Relaxed structures: P-3m1 AgScSe2(10-12) on I4/mmm OsAl2(110)

2 cells of AgScSe2(10-12) on 4 of OsAl2(110), with [1-210] along [3-31]; the film is strained by +3.6% and −2.7% in the plane and −0.2% along its normal. The learned potential PET-MAD placed the film on the substrate, for up to three pairs of terminations. DFT then relaxed up to 6 Å on each side of the interface, with the rest of the substrate held and the rest of the film rigid, and the same atoms of each slab alone.

The interface (20 Ag, 80 Al, 40 Os, 20 Sc and 40 Se atoms), relaxed in r2SCAN+rVV10:
200
Lattice="-6.6803 4.1424 0 -4.4535 -8.2849 0 0 0 57.6" pbc="T T F"
Al -4.455 -6.949 6.689
Al -6.681 -5.477 6.682
Al -6.682 -2.807 6.689
Al -2.229 -2.807 6.689
Al -8.908 -1.334 6.682
Al -4.455 -1.334 6.682
Al -4.455 1.336 6.689
Al -6.681 2.808 6.682
Os -8.907 -4.147 6.873
Os -4.454 -4.147 6.873
Os -6.681 -0.005 6.873
Os -2.227 -0.005 6.873
Al -8.908 -5.467 8.994
Al -4.455 -5.467 8.994
Al -8.909 -2.817 8.993
Al -4.455 -2.817 8.993
Al -6.682 -1.325 8.994
Al -2.228 -1.325 8.994
Al -6.682 1.325 8.993
Al -2.229 1.325 8.993
Os -4.453 -8.284 9.073
Os -6.679 -4.142 9.073
Os -2.226 -4.142 9.073
Os -4.453 0.001 9.073
Al -4.453 -6.948 11.261
Al -6.68 -5.479 11.261
Os -8.907 -4.142 11.261
Os -4.454 -4.142 11.261
Al -6.68 -2.805 11.261
Al -2.227 -2.805 11.261
Al -8.907 -1.337 11.261
Al -4.454 -1.337 11.261
Os -6.68 0 11.261
Os -2.227 0 11.261
Al -4.454 1.337 11.261
Al -6.68 2.805 11.261
Al -8.907 -5.48 13.488
Al -4.454 -5.48 13.488
Os -6.68 -4.142 13.488
Os -2.227 -4.142 13.488
Al -8.907 -2.805 13.488
Al -4.454 -2.805 13.488
Al -6.68 -1.337 13.488
Al -2.227 -1.337 13.488
Os -4.454 0 13.488
Os 0 0 13.488
Al -6.68 1.337 13.488
Al -2.227 1.337 13.488
Al -4.453 -6.948 15.714
Al -6.68 -5.479 15.714
Os -8.907 -4.142 15.714
Os -4.454 -4.142 15.714
Al -6.68 -2.805 15.714
Al -2.227 -2.805 15.714
Al -8.907 -1.337 15.714
Al -4.454 -1.337 15.714
Os -6.68 0 15.714
Os -2.227 0 15.714
Al -4.454 1.337 15.714
Al -6.68 2.805 15.714
Al -8.907 -5.48 17.941
Al -4.454 -5.48 17.941
Os -6.68 -4.142 17.941
Os -2.227 -4.142 17.941
Al -8.907 -2.805 17.941
Al -4.454 -2.805 17.941
Al -6.68 -1.337 17.941
Al -2.227 -1.337 17.941
Os -4.454 0 17.941
Os 0 0 17.941
Al -6.68 1.337 17.941
Al -2.227 1.337 17.941
Al -4.453 -6.948 20.168
Al -6.68 -5.479 20.168
Os -8.907 -4.142 20.168
Os -4.454 -4.142 20.168
Al -6.68 -2.805 20.168
Al -2.227 -2.805 20.168
Al -8.907 -1.337 20.168
Al -4.454 -1.337 20.168
Os -6.68 0 20.168
Os -2.227 0 20.168
Al -4.454 1.337 20.168
Al -6.68 2.805 20.168
Al -8.906 -5.465 22.398
Al -4.455 -5.474 22.399
Os -11.129 -4.136 22.401
Os -6.684 -4.138 22.399
Al -8.907 -2.788 22.398
Al -4.446 -2.807 22.396
Al -6.675 -1.343 22.397
Al -2.217 -1.337 22.394
Os -8.904 -0.008 22.394
Os -4.442 -0.009 22.388
Al -6.673 1.333 22.403
Al -2.225 1.342 22.4
Al -4.453 -6.941 24.627
Al -6.689 -5.463 24.638
Os -8.909 -4.107 24.626
Os -4.463 -4.138 24.626
Al -6.672 -2.806 24.641
Al -2.198 -2.823 24.601
Al -4.437 -1.352 24.63
Os -6.652 -0.022 24.611
Os -2.199 0 24.622
Al -4.444 1.297 24.582
Al -6.663 2.802 24.639
Al -8.901 -1.351 24.667
Al -8.892 -5.511 26.704
Os -2.226 -4.079 26.771
Al -2.252 -1.395 26.832
Os -4.44 0.037 26.803
Al -4.4 -5.438 26.859
Os -6.714 -4.161 26.897
Al -4.475 -2.776 26.903
Al -6.691 -1.333 26.867
Al -6.674 1.312 26.906
Al -2.181 1.34 26.862
Os -6.665 4.103 26.89
Al -8.907 -2.783 27.06
Ag -7.355 -0.163 29.106
Se -3.528 0.831 29.148
Ag -3.252 -3.288 29.197
Se -6.784 3.05 29.23
Se -6.021 -4.236 29.439
Sc -8.634 -4.683 29.53
Sc -5.237 -6.859 29.591
Se -9.311 -2.179 29.986
Se -2.953 -2.209 31.547
Se -6.292 -0.155 31.508
Ag -4.166 -4.765 31.779
Ag -7.479 -2.778 31.823
Sc -3.71 0.376 31.837
Sc -7.004 2.454 31.864
Se -5.55 -7.288 32.175
Se -8.844 -5.281 32.17
Se -5.775 -3.34 33.832
Se -9.117 -1.255 33.886
Ag -7.076 -5.857 34.174
Ag -10.416 -3.786 34.174
Sc -3.18 -2.749 34.173
Sc -6.521 -0.678 34.173
Se -3.92 -0.089 34.486
Se -7.26 1.982 34.486
Se -5.245 -6.489 36.21
Se -8.585 -4.417 36.21
Sc -5.987 -3.828 36.523
Sc -9.327 -1.757 36.523
Ag -2.089 -0.722 36.524
Ag -5.429 1.349 36.524
Se -3.386 -3.239 36.836
Se -6.726 -1.168 36.836
Se -3.598 0.718 38.56
Se -6.938 2.789 38.56
Sc -5.453 -6.978 38.872
Sc -8.793 -4.907 38.872
Ag -4.895 -1.801 38.874
Ag -8.236 0.27 38.874
Se -6.192 -4.318 39.186
Se -9.533 -2.246 39.186
Se -3.065 -2.432 40.91
Se -6.405 -0.361 40.91
Ag -4.362 -4.951 41.224
Ag -7.702 -2.879 41.224
Sc -3.806 0.229 41.222
Sc -7.146 2.3 41.222
Se -5.659 -7.467 41.536
Se -8.999 -5.396 41.536
Se -5.871 -3.51 43.259
Se -9.211 -1.439 43.259
Ag -7.168 -6.029 43.574
Ag -10.508 -3.958 43.574
Sc -3.273 -2.921 43.572
Sc -6.613 -0.85 43.572
Se -4.012 -0.261 43.886
Se -7.352 1.81 43.886
Se -5.338 -6.66 45.609
Se -8.678 -4.589 45.609
Sc -6.079 -4 45.922
Sc -9.419 -1.929 45.922
Ag -2.181 -0.894 45.924
Ag -5.521 1.177 45.924
Se -3.478 -3.411 46.236
Se -6.818 -1.34 46.236
Se -3.804 0.568 47.945
Se -7.144 2.639 47.945
Sc -5.625 -7.131 48.357
Sc -8.965 -5.06 48.357
Ag -4.44 -2.124 48.411
Ag -7.78 -0.053 48.411
Se -6.321 -4.503 48.55
Se -9.661 -2.432 48.55
Ag -3.889 -4.575 49.933
Ag -7.229 -2.504 49.933
Sc -4.052 0.279 50.539
Sc -7.392 2.351 50.539
Se -3.343 -2.293 50.901
Se -6.683 -0.222 50.901
Se -1.438 0.745 50.928
Se -4.778 2.816 50.928

The strained slab of P-3m1 AgScSe2(10-12) alone (20 Ag, 20 Sc and 40 Se atoms), relaxed in r2SCAN+rVV10:
80
Lattice="-6.6803 4.1424 0 -4.4535 -8.2849 0 0 0 35.84" pbc="T T F"
Se -5.985 -4.403 7
Se -9.327 -2.33 6.998
Se -3.398 0.82 7.097
Se -6.738 2.891 7.097
Sc -5.251 -6.993 7.479
Sc -8.591 -4.921 7.48
Ag -5.286 -2.196 8.089
Ag -8.62 -0.119 8.078
Se -2.938 -2.267 9.465
Se -6.279 -0.195 9.465
Ag -5.974 -4.578 9.59
Ag -9.316 -2.499 9.587
Sc -3.667 0.335 9.661
Sc -7.006 2.407 9.661
Se -5.479 -7.319 10.075
Se -8.82 -5.247 10.075
Se -5.755 -3.265 11.821
Se -9.095 -1.194 11.821
Ag -7.044 -5.845 12.108
Ag -10.384 -3.774 12.108
Sc -3.148 -2.737 12.107
Sc -6.488 -0.666 12.107
Se -3.887 -0.077 12.421
Se -7.228 1.995 12.421
Se -5.213 -6.476 14.144
Se -8.553 -4.405 14.144
Sc -5.955 -3.816 14.457
Sc -9.295 -1.744 14.457
Ag -2.057 -0.71 14.458
Ag -5.397 1.361 14.458
Se -3.354 -3.227 14.771
Se -6.694 -1.155 14.771
Se -3.566 0.73 16.494
Se -6.906 2.802 16.494
Sc -5.421 -6.965 16.807
Sc -8.761 -4.894 16.807
Ag -4.863 -1.788 16.808
Ag -8.203 0.283 16.808
Se -6.16 -4.305 17.12
Se -9.5 -2.234 17.12
Se -3.032 -2.419 18.844
Se -6.373 -0.348 18.844
Ag -4.33 -4.938 19.158
Ag -7.67 -2.867 19.158
Sc -3.774 0.241 19.156
Sc -7.114 2.312 19.156
Se -5.627 -7.455 19.47
Se -8.967 -5.384 19.47
Se -5.839 -3.498 21.194
Se -9.179 -1.427 21.194
Ag -7.136 -6.017 21.508
Ag -10.476 -3.946 21.508
Sc -3.241 -2.909 21.506
Sc -6.581 -0.838 21.506
Se -3.98 -0.249 21.82
Se -7.32 1.823 21.82
Se -5.305 -6.648 23.544
Se -8.646 -4.577 23.544
Sc -6.047 -3.987 23.856
Sc -9.387 -1.916 23.856
Ag -2.149 -0.882 23.858
Ag -5.489 1.19 23.858
Se -3.446 -3.398 24.17
Se -6.786 -1.327 24.17
Se -3.772 0.581 25.879
Se -7.112 2.652 25.879
Sc -5.593 -7.119 26.291
Sc -8.933 -5.048 26.291
Ag -4.408 -2.112 26.345
Ag -7.748 -0.041 26.345
Se -6.289 -4.49 26.484
Se -9.629 -2.419 26.484
Ag -3.857 -4.563 27.868
Ag -7.197 -2.492 27.868
Sc -4.02 0.292 28.473
Sc -7.36 2.363 28.473
Se -3.311 -2.28 28.835
Se -6.651 -0.209 28.835
Se -1.406 0.757 28.862
Se -4.746 2.829 28.862
